Relaxed structures: C2/c ZnSiO3(100) on F-43m BN(111)B

1 cell of ZnSiO3(100) on 8 of BN(111)B, with [001] along [10-1]; the film is strained by −2.9% and −3.4% in the plane and +2.8% along its normal. The learned potential PET-MAD placed the film on the substrate, for up to three pairs of terminations. DFT then relaxed up to 6 Å on each side of the interface, with the rest of the substrate held and the rest of the film rigid, and the same atoms of each slab alone.

The strained slab of C2/c ZnSiO3(100) alone (48 O, 16 Si and 16 Zn atoms), relaxed in r2SCAN+rVV10:
80
Lattice="5.1061 0 0 0 8.8441 0 0 0 30.24" pbc="T T F"
Zn 1.149 4.891 6.524
Zn 1.125 8.194 6.825
O 2.958 8.19 6.84
O 0.231 3.363 6.854
O 2.915 4.998 7.081
O 0.322 6.531 7.12
O 5.027 0.865 7.173
O 2.409 1.842 7.198
Si 3.427 0.64 7.638
Si 0.879 2.179 7.658
Si 2.929 4.987 8.662
Si 0.323 6.483 8.757
O 1.349 5.268 9.203
O 3.896 6.224 9.242
O 3.422 0.576 9.271
O 0.829 2.147 9.289
O 0.914 7.868 9.334
O 3.457 3.681 9.434
Zn 2.523 7.972 10.414
Zn 5.028 0.504 10.502
Zn 2.475 2.239 10.481
Zn 5.057 3.593 10.457
O 1.588 0.551 11.605
O 4.136 2.122 11.613
O 4.024 7.935 11.622
O 1.455 3.596 11.652
O 3.329 5.439 11.815
O 0.776 6.1 11.816
Si 1.856 4.992 12.338
Si 4.409 6.547 12.339
Si 1.568 0.57 13.24
Si 4.121 2.124 13.241
O 0.092 1.014 13.763
O 2.646 1.68 13.762
O 4.477 3.513 13.958
O 1.819 4.986 13.963
O 4.372 6.553 13.964
O 1.923 8.027 13.961
Zn 0.871 3.582 15.118
Zn 3.423 4.866 15.12
Zn 0.87 6.673 15.119
Zn 3.423 7.955 15.121
O 2.37 3.512 16.279
O 5.028 4.986 16.276
O 2.474 6.551 16.276
O 4.923 8.026 16.28
O 1.645 1.017 16.476
O 4.198 1.678 16.476
Si 0.171 0.57 16.999
Si 2.724 2.125 16.999
Si 4.989 4.992 17.901
Si 2.437 6.546 17.901
O 3.514 5.436 18.423
O 0.962 6.102 18.423
O 0.134 0.564 18.623
O 2.687 2.131 18.624
O 0.239 3.605 18.622
O 2.792 7.935 18.618
Zn 1.78 0.454 19.782
Zn 4.337 2.183 19.752
Zn 1.738 3.557 19.829
Zn 4.308 7.949 19.798
O 0.8 7.855 20.82
O 3.346 3.668 20.894
O 3.43 0.558 20.956
O 0.838 2.116 20.975
O 0.364 5.313 20.988
O 2.908 6.266 21.036
Si 3.937 5.049 21.475
Si 1.33 6.544 21.583
Si 3.381 0.516 22.59
Si 0.833 2.056 22.612
O 1.851 0.853 23.044
O 4.337 1.834 23.077
O 3.951 5 23.111
O 1.346 6.53 23.163
O 1.305 3.35 23.405
Zn 3.137 3.352 23.443
O 4.029 8.169 23.377
Zn 3.117 6.636 23.71
